Relaxed structures: amorphous Si54Ba34P12 oxide

A learned potential made each cell by melting and quenching, and DFT then relaxed it at 0 K.

A cell of the glass, with its volume free (Ba13O63P4Si20), relaxed in r2SCAN+rVV10:
100
Lattice="11.5955 0 0 0 11.5955 0 0 0 11.5955" pbc="T T T"
O 7.536 1.32 0.337
O 9.642 5.801 0.445
O 10.098 8.255 0.672
O 9.087 3.432 0.814
Ba 1.127 8.844 0.771
Si 5.1 3.021 1.178
O 2.166 11.305 1.196
O 2.185 6.501 1.402
O 7.216 7.356 1.376
Si 7.995 2.448 1.469
O 4.741 1.455 1.563
O 4.134 4.128 1.73
Ba 8.237 10.27 1.691
O 6.619 3.255 1.764
O 0.177 1.864 2.027
O 5.818 10.944 2.403
O 8.623 1.567 2.651
Si 2.426 11.017 2.744
P 5.108 0.602 2.842
P 1.826 6.295 2.875
Ba 9.186 6.742 3.022
O 2.567 9.443 3.01
O 1.268 4.805 3.102
O 0.596 7.172 3.188
Ba 5.068 8.351 3.246
O 3.726 0.225 3.433
Si 0.39 1.406 3.507
O 10.176 9.522 3.584
O 1.257 0.035 3.739
O 3.038 6.478 3.767
O 5.806 1.47 3.854
O 7.976 4.697 3.999
O 7.689 8.867 4.008
Ba 5.229 4.475 4.129
Si 9.059 1.193 4.18
O 10.529 4.19 4.338
O 10.63 1.011 4.351
Si 0.565 4.146 4.425
O 8.348 11.347 4.436
O 1.073 2.592 4.473
Si 8.9 9.754 4.52
O 6.062 6.73 4.921
Si 8.998 4.053 5.019
Ba 0.836 8.988 5.039
O 8.604 2.41 5.166
O 1.048 5.01 5.734
O 4.363 8.281 6.12
O 9.389 9.444 6.085
O 2.648 10.393 6.134
Ba 6.309 1.066 6.378
O 4.295 3.102 6.351
Si 5.518 7.086 6.374
O 9.06 4.601 6.528
Si 3.868 9.674 6.833
O 4.784 5.696 6.899
O 8.763 0.359 6.969
Ba 2.325 1.214 7.043
O 5.099 10.638 7.192
Si 1.12 4.544 7.308
Si 9.442 10.573 7.262
O 0.626 3.039 7.383
Si 4.181 4.298 7.417
O 6.554 7.566 7.508
Ba 8.937 6.858 7.687
O 1.083 8.183 7.703
O 11.011 10.719 7.743
O 2.647 4.67 7.889
Ba 9.914 2.49 7.981
O 0.126 5.501 8.222
O 3.339 9.132 8.372
O 8.689 9.806 8.525
O 4.993 3.827 8.777
P 1.917 8.632 8.847
O 3.521 1.654 9.346
Si 0.019 10.974 9.263
O 0.396 0.892 9.445
Ba 5.861 9.271 9.354
O 6.205 1.462 9.477
O 1.294 9.963 9.503
Si 4.849 2.435 9.648
O 8.689 0.613 9.703
Si 11.433 5.37 9.831
O 9.942 4.628 9.891
O 2.168 7.729 10.028
Si 8.878 10.591 9.963
O 8.133 3.118 10.088
O 10.901 6.967 10.232
Si 7.591 1.633 10.333
O 10.464 10.432 10.34
O 8.426 7.385 10.543
O 0.969 4.676 10.657
O 5.64 7.181 10.802
O 7.736 10.106 10.914
Ba 3.474 5.575 10.965
Si 8.782 4.379 11.092
O 4.988 3.03 11.158
O 7.357 5.198 11.199
P 9.773 7.152 11.317
Si 7.01 6.781 11.495
Ba 1.574 1.97 11.553

A cell of the glass, with its volume free (Ba12O62P4Si20), relaxed in r2SCAN+rVV10:
98
Lattice="11.3433 0 0 0 11.3433 0 0 0 11.3433" pbc="T T T"
O 7.066 7.009 0.012
Si 10.365 9.074 0.186
O 6.737 9.661 0.346
O 4.554 8.031 0.366
Si 9.151 3.661 0.549
Ba 3.974 5.315 0.584
O 1.263 7.138 0.593
Si 6.094 8.183 0.678
O 10.61 3.543 1.2
O 6.391 1.626 1.607
O 1.643 2.406 1.559
Ba 2.168 9.629 1.575
O 8.024 3.577 1.689
O 1.489 4.954 1.796
O 10.463 9.199 1.853
Si 0.654 3.567 2.043
O 5.579 3.985 2.045
Si 0.752 6.49 1.976
P 6.663 2.951 2.292
O 6.384 8.061 2.336
O 10.606 6.165 2.391
O 9.091 11.16 2.742
O 0.331 11.17 2.78
P 10.372 10.417 2.884
O 4.448 6.569 3.055
O 1.494 7.41 3.159
P 5.663 7.305 3.529
O 0.311 3.474 3.628
Ba 6.628 11.17 3.607
O 6.975 2.845 3.774
O 3.123 10.057 4.042
Ba 9.035 5.219 4.135
O 6.64 6.46 4.301
O 10.429 9.715 4.318
O 5.284 8.544 4.472
Ba 4.633 4.12 4.65
O 1.955 5.396 4.652
Si 1.686 7.008 4.73
Si 1.181 3.997 4.933
Si 3.807 9.076 5.08
O 4.891 1.249 5.175
Ba 1.432 0.34 5.275
O 7.903 9.726 5.311
O 2.245 2.918 5.383
O 3 7.7 5.362
O 0.427 7.391 5.638
Si 9.434 9.876 5.643
O 11.338 4.382 5.984
O 9.766 0.081 6.216
O 7.3 1.097 6.248
O 9.342 2.721 6.204
Si 5.706 1.37 6.507
O 8.837 6.245 6.466
O 4.219 9.734 6.513
Si 8.81 1.28 6.742
O 9.937 8.844 6.774
Si 10.606 3.381 7.035
O 3.891 5.134 7.004
O 5.525 2.901 7.146
Ba 6.886 8.133 7.096
Si 0.099 8.185 7.076
O 1.069 9.458 7.329
O 2.688 0.44 7.545
O 0.225 2.245 7.539
O 7.407 4.558 7.743
O 5.305 0.421 7.766
Si 8.759 5.483 7.826
Si 3.942 10.8 7.762
Ba 2.672 2.914 8.125
O 9.957 4.389 8.174
O 0.166 7.143 8.294
O 8.876 1.346 8.389
Si 6.23 3.712 8.363
P 4.135 5.724 8.367
O 4.745 7.084 8.419
O 5.145 4.665 9.115
O 8.496 6.458 9.116
Ba 0.355 0.129 9.182
O 7.576 9.316 9.161
O 3.966 10.117 9.192
O 2.896 5.59 9.278
O 6.746 2.655 9.476
Ba 2.384 8.256 9.503
Si 8.063 1.731 9.741
Ba 0.313 5.364 10.091
O 1.015 2.667 10.271
O 7.448 0.392 10.356
Si 7.78 10.126 10.472
Si 8.508 6.616 10.731
O 9.034 2.507 10.76
Ba 4.871 0.603 10.854
O 0.399 9.455 10.855
O 3.525 2.789 10.987
O 9.297 10.2 11.048
O 2.266 0.461 11.232
O 8.993 5.116 11.194
O 9.696 7.618 11.172
Si 2.095 2.076 11.325

A cell of the glass, with its volume free (Ba13O63P4Si20), relaxed in r2SCAN+rVV10:
100
Lattice="11.4667 0 0 0 11.4667 0 0 0 11.4667" pbc="T T T"
O 4.821 3.528 0.139
Si 0.383 3.922 0.068
O 7.237 2.501 0.183
Si 6.353 3.891 0.569
O 6.518 9.477 0.65
O 1.716 3.461 0.904
O 11.27 5.19 0.978
O 1.386 7.429 1.143
O 2.221 9.9 1.36
O 5.538 0.052 1.865
Si 0.614 6.23 1.905
Ba 8.587 7.663 1.878
O 10.634 0.531 2.032
P 6.336 10.284 1.974
Ba 3.038 0.719 2.1
O 3.758 7.862 2.067
Si 2.243 8.492 2.082
O 6.374 3.969 2.203
Ba 9.236 2.91 2.255
Si 1.957 3.798 2.483
O 7.78 10.496 2.534
O 1.797 5.414 2.689
O 5.988 6.643 2.679
O 11.024 6.886 2.959
O 5.734 9.266 2.969
O 10.842 9.438 3.024
Si 4.975 7.811 3.137
O 0.567 3.143 3.162
O 3.238 3.226 3.174
Si 6.65 5.208 3.295
O 8.252 5.389 3.287
Si 10.88 11.066 3.274
O 1.651 8.342 3.599
O 7.678 1.436 3.699
Si 0.032 8.204 3.888
Si 8.074 11.409 3.94
O 0.846 11.429 3.985
O 9.647 11.225 4.36
O 5.881 4.833 4.629
O 4.386 7.766 4.621
Ba 5.403 2.304 4.683
P 0.183 3.246 4.714
O 10.219 2.795 4.788
O 7.876 8.082 4.803
O 3.223 0.563 5.023
Si 1.662 0.621 5.244
O 0.477 4.62 5.212
O 7.258 10.712 5.156
Ba 3.238 5.275 5.26
O 1.123 2.201 5.403
O 11.098 7.987 5.383
Ba 9.216 5.816 5.771
Si 7.344 9.178 5.802
Si 4.432 8.175 6.267
O 5.832 9.024 6.426
O 1.015 11.382 6.574
O 3.9 3.294 6.689
O 3.269 9.157 6.744
Ba 9.44 1.093 6.796
O 6.63 1.792 6.932
O 4.411 6.769 7.011
O 8.65 3.582 7.21
O 8.228 9.411 7.19
Ba 0.82 8.605 7.516
Ba 4.553 11.386 7.553
Si 7.288 2.952 7.839
O 1.815 4.406 7.841
Si 2.947 3.183 7.932
O 2.29 1.701 7.994
Si 1.191 0.499 8.141
O 8.06 6.858 8.13
O 11.419 6.005 8.259
Si 8.299 8.385 8.474
O 11.22 0.964 8.63
O 6.482 4.068 8.625
P 1.21 5.445 8.864
O 9.814 8.732 9.031
O 1.866 10.782 8.975
O 7.981 2.012 9.143
Ba 5.284 5.967 9.235
O 2.253 6.47 9.239
O 3.605 3.439 9.397
Ba 9.083 4.867 9.653
O 7.328 8.853 9.712
O 5.435 1.606 9.911
O 5.08 10.112 9.894
O 0.833 4.548 10.098
Si 7.004 1.534 10.337
O 0.332 8.776 10.346
Ba 2.863 8.951 10.42
P 10.322 8.502 10.55
Si 6.536 10.026 10.493
Si 4.15 2.429 10.574
O 7.355 11.433 10.628
O 9.898 7.11 10.98
Ba 11.33 0.15 11.092
O 3.11 1.4 11.159
O 10.689 2.872 11.381
O 7.016 5.184 11.387
O 9.686 9.538 11.461

A cell of the glass, with its volume free (Ba12O65P6Si19), relaxed in r2SCAN+rVV10:
102
Lattice="11.6415 0 0 0 11.6415 0 0 0 11.6415" pbc="T T T"
Si 2.678 10.479 0.125
Ba 5.056 1.407 0.426
Ba 1.868 6.103 0.684
O 4.09 9.97 0.848
Ba 9.111 11.347 0.954
O 9.248 3.931 1.066
O 9.057 6.537 1.06
O 1.872 11.204 1.345
O 8.068 9.081 1.548
O 11.268 0.756 1.739
O 3.06 2.164 2.001
Si 8.835 5.22 1.973
O 7.383 1.278 2.128
O 0.959 8.463 2.069
Si 4.389 9.701 2.426
Si 0.85 0.097 2.466
O 7.341 4.939 2.514
O 4.022 8.116 2.598
O 11.403 3.489 2.766
O 5.953 9.893 2.754
O 5.637 2.971 2.915
O 4.771 5.606 2.854
Si 7.27 8.908 2.887
O 0.675 5.862 3.018
O 6.543 7.457 3.139
Si 5.943 4.532 3.227
O 9.822 5.365 3.281
Si 6.672 1.741 3.442
P 2.612 2.253 3.443
P 0.439 8.931 3.366
O 3.697 10.821 3.361
P 11.369 4.785 3.497
Si 4.993 7.131 3.504
O 10.498 8.879 3.453
O 1.39 1.233 3.556
O 0.679 10.505 3.565
O 9.438 11.366 3.747
O 2.354 3.606 3.998
O 5.871 0.573 4.238
O 8.076 9.161 4.294
Ba 10.338 1.922 4.447
Si 9.534 9.952 4.42
O 3.582 1.561 4.472
Si 4.347 0.116 4.58
O 0.992 8.316 4.645
O 7.538 2.503 4.687
O 6.013 4.609 4.862
O 11.407 4.698 5.034
O 4.558 7.262 5.015
Ba 2.369 5.904 5.25
Ba 10.242 7.056 5.52
Si 6.894 3.587 5.744
O 10.118 9.753 5.903
O 4.106 10.984 5.932
Ba 1.524 10.459 6.329
O 0.351 1.363 6.369
O 8.098 4.461 6.413
O 7.668 6.978 6.553
Ba 5.609 8.963 6.778
O 6.031 2.894 6.923
O 0.756 6.907 7.315
P 8.054 5.767 7.353
P 0.01 1.366 7.84
O 2.664 8.46 7.759
O 10.13 2.012 7.93
O 9.461 5.847 7.868
Si 6.277 2.385 8.441
O 4.285 5.057 8.397
O 6.958 5.424 8.408
P 1.589 7.631 8.415
O 11.598 11.607 8.397
O 6.224 0.779 8.513
Ba 9.717 9.652 8.514
O 0.848 2.323 8.67
Ba 0.114 4.793 8.717
O 7.179 9.996 8.768
O 7.787 2.83 8.888
O 5.448 7.587 8.903
Si 5.513 6.036 8.982
O 0.527 8.635 9.109
Si 9.12 1.989 9.224
O 8.662 0.455 9.521
O 5.201 2.888 9.549
O 1.957 6.63 9.498
Si 7.094 11.417 9.471
Si 4.276 4.234 9.867
O 8.79 7.88 10.348
O 9.881 2.667 10.49
O 5.334 5.38 10.512
O 9.75 5.372 10.551
O 3.037 3.861 10.748
O 3.072 11.62 10.749
Si 0.293 8.916 10.777
O 10.938 10.113 10.939
O 6.643 11.342 10.999
Ba 6.451 8.632 11.094
Si 9.677 6.906 11.209
Ba 1.251 1.826 11.286
O 11.272 7.453 11.295
O 1.855 9.142 11.272
Si 10.196 4.031 11.397
O 0.133 4.177 11.505

A cell of the glass, with its volume free (Ba12O62P4Si20), relaxed in r2SCAN+rVV10:
98
Lattice="11.433 0 0 0 11.433 0 0 0 11.433" pbc="T T T"
O 5.131 2.445 0.07
Ba 3.872 6.936 0.082
O 10.955 9.791 0.178
O 7.268 9.934 0.51
O 6.561 5.801 0.613
Ba 2.435 2.148 0.711
O 11.342 7.31 0.893
Si 7.778 6.759 1.008
O 3.315 10.919 0.969
Si 10.668 5.864 1.103
O 11.422 2.574 1.368
O 9.086 5.85 1.421
Si 11.428 8.906 1.411
Ba 9.726 0.352 1.6
O 1.645 8.992 1.694
Ba 5.91 3.774 2.128
O 3.171 4.795 2.143
O 7.477 7.889 2.135
Si 6.991 9.487 2.072
Si 2.348 10.409 2.191
O 0.031 5.089 2.28
O 1.344 0.174 2.491
O 8.229 2.639 2.48
O 5.407 9.465 2.5
Si 0.129 3.485 2.63
O 10.718 9.036 2.817
O 7.845 10.429 2.985
O 1.615 3.238 3.334
P 2.914 4.205 3.53
O 3.177 9.977 3.519
Si 8.917 3.03 3.838
O 10.558 3.083 3.848
O 5.695 5.768 3.798
O 4.014 3.206 3.882
Si 4.656 9.257 3.953
Ba 1.174 7.448 4.07
O 3.959 7.692 4.156
O 10.05 0.265 4.264
O 8.45 4.502 4.386
O 2.538 5.182 4.623
O 10.269 6.584 4.567
O 6.136 8.174 4.645
P 5.267 6.887 4.706
Ba 8.914 8.938 4.683
Ba 1.087 0.899 4.946
O 8.446 2.044 5.093
Si 9.346 5.544 5.286
O 4.85 10.231 5.282
P 9.303 0.734 5.501
Ba 5.846 3.661 5.84
O 0.667 9.692 5.77
O 8.285 11.17 6.028
O 8.175 6.332 6.131
O 4.999 6.35 6.096
O 10.192 4.64 6.395
O 10.285 1.152 6.578
O 3.543 2.955 6.816
Si 4.411 10.29 6.821
O 2.859 9.734 6.947
P 1.377 9.291 7.03
O 4.39 0.417 7.28
O 1.239 7.837 7.382
Ba 2.907 5.579 7.515
O 1.906 1.041 7.743
Si 7.682 6.062 7.666
Si 3.445 1.694 7.759
O 5.292 9.345 7.768
O 6.901 4.703 7.918
Si 10.226 4.698 7.992
O 7.023 7.436 8.139
O 0.779 10.126 8.261
Ba 8.328 0.381 8.515
O 9.151 5.841 8.503
O 0.247 5.153 8.596
O 9.906 3.25 8.665
Si 5.59 8.023 8.699
Si 1.144 0.182 8.898
O 4.483 6.917 8.926
O 11.149 0.836 9.259
O 6.427 1.797 9.281
O 3.774 2.116 9.295
O 8.54 9.61 9.561
Ba 10.702 8.152 9.677
Si 10.61 2.277 9.836
Si 5.103 1.571 10.147
Si 0.718 4.699 10.139
O 2.073 0.047 10.202
O 0.591 3.057 10.163
O 6.047 8.599 10.168
Ba 7.548 3.849 10.333
O 4.721 11.411 10.341
O 2.155 5.242 10.418
O 3.203 9.08 10.399
Si 7.551 8.996 10.637
O 9.385 1.959 10.774
Si 3.387 10.576 10.792
O 10.875 5.2 11.052
O 8.311 7.602 11.125

A cell of the glass, with its volume free (Ba13O63P4Si20), relaxed in r2SCAN+rVV10:
100
Lattice="11.5592 0 0 0 11.5592 0 0 0 11.5592" pbc="T T T"
O 9.437 10.474 0.093
Ba 0.674 11.027 0.095
O 1.814 8.496 0.327
O 4.912 10.684 0.278
O 8.358 3.564 0.413
O 2.219 3.265 0.639
Si 8.731 5.098 0.574
O 7.273 5.884 1.033
O 5.385 4.183 1.083
Ba 0.755 6.111 1.149
O 3.724 1.164 1.312
O 4.212 7.942 1.617
Si 2.716 8.694 1.608
Si 2.483 2.099 1.748
O 9.866 5.422 1.65
P 9.265 10.408 1.738
Si 4.225 11.199 1.667
Ba 6.634 1.786 1.806
O 8.331 9.227 1.936
O 1.145 1.272 1.99
P 6.248 5.022 1.975
O 2.877 10.292 1.972
O 8.693 0.218 2.084
Ba 10.286 2.636 2.08
O 10.701 10.247 2.19
O 3.09 5.43 2.702
O 5.508 6.2 2.664
Si 3.918 6.848 2.898
O 2.269 7.785 2.901
O 5.222 11.25 2.885
O 7.103 4.269 2.952
O 2.913 2.82 3.159
O 0.747 4.382 3.431
Si 2.329 4.289 3.597
Ba 8.441 6.969 3.569
Ba 1.118 0.682 4.457
O 4.113 7.223 4.515
O 10.063 1.542 4.649
O 10.45 7.917 4.773
O 6.541 8.099 4.976
O 9.383 10.453 4.99
O 2.839 4.615 5.129
O 5.996 5.458 5.273
Ba 1.317 7.143 5.294
Ba 5.3 10.416 5.271
Si 5.486 7.001 5.418
Si 9.262 0.441 5.489
O 8.641 5.209 5.608
Si 10.311 9.255 5.599
O 7.667 0.684 5.746
O 0.268 9.926 5.697
Si 7.205 4.783 6.133
O 2.71 10.816 6.071
O 1.584 2.696 6.177
O 7.124 3.164 6.24
O 5.195 1.209 6.399
Ba 10.467 3.702 6.433
P 2.231 4.063 6.509
Si 6.681 1.664 6.656
Si 1.506 10.067 6.825
O 1.121 5.067 6.858
O 9.964 0.506 6.989
O 5.111 7.181 7.031
O 9.75 8.959 7.118
O 1.756 8.622 7.409
O 3.34 3.99 7.504
O 6.908 5.298 7.684
O 0.847 11.219 7.834
O 7.478 7.841 8.029
Ba 3.187 1.388 8.109
Si 11.014 0.393 8.186
Si 6.254 6.747 8.154
Si 9.074 8 8.228
O 7.079 1.515 8.255
O 9.826 6.561 8.326
O 11.4 1.91 8.59
O 10.531 4.183 9.282
O 5.218 11.502 9.29
Ba 2.724 7.285 9.381
O 10.378 11.175 9.445
Si 6.692 0.59 9.57
O 5.696 6.547 9.62
O 7.705 10.85 9.622
Si 10.337 5.79 9.691
O 9.248 8.775 9.67
O 1.474 3.439 9.838
Si 11.449 2.944 9.879
O 4.459 9.055 9.93
Ba 6.328 3.949 10.095
Si 9.15 10.337 10.088
O 2.784 11.236 10.202
O 3.863 2.968 10.273
O 0.1 6.382 10.296
Si 4.232 10.585 10.284
O 9.005 5.825 10.677
P 2.706 3.766 10.775
O 6.736 1.476 10.862
O 2.852 5.241 10.938
O 11.103 2.24 11.231
Ba 6.408 8.294 11.462
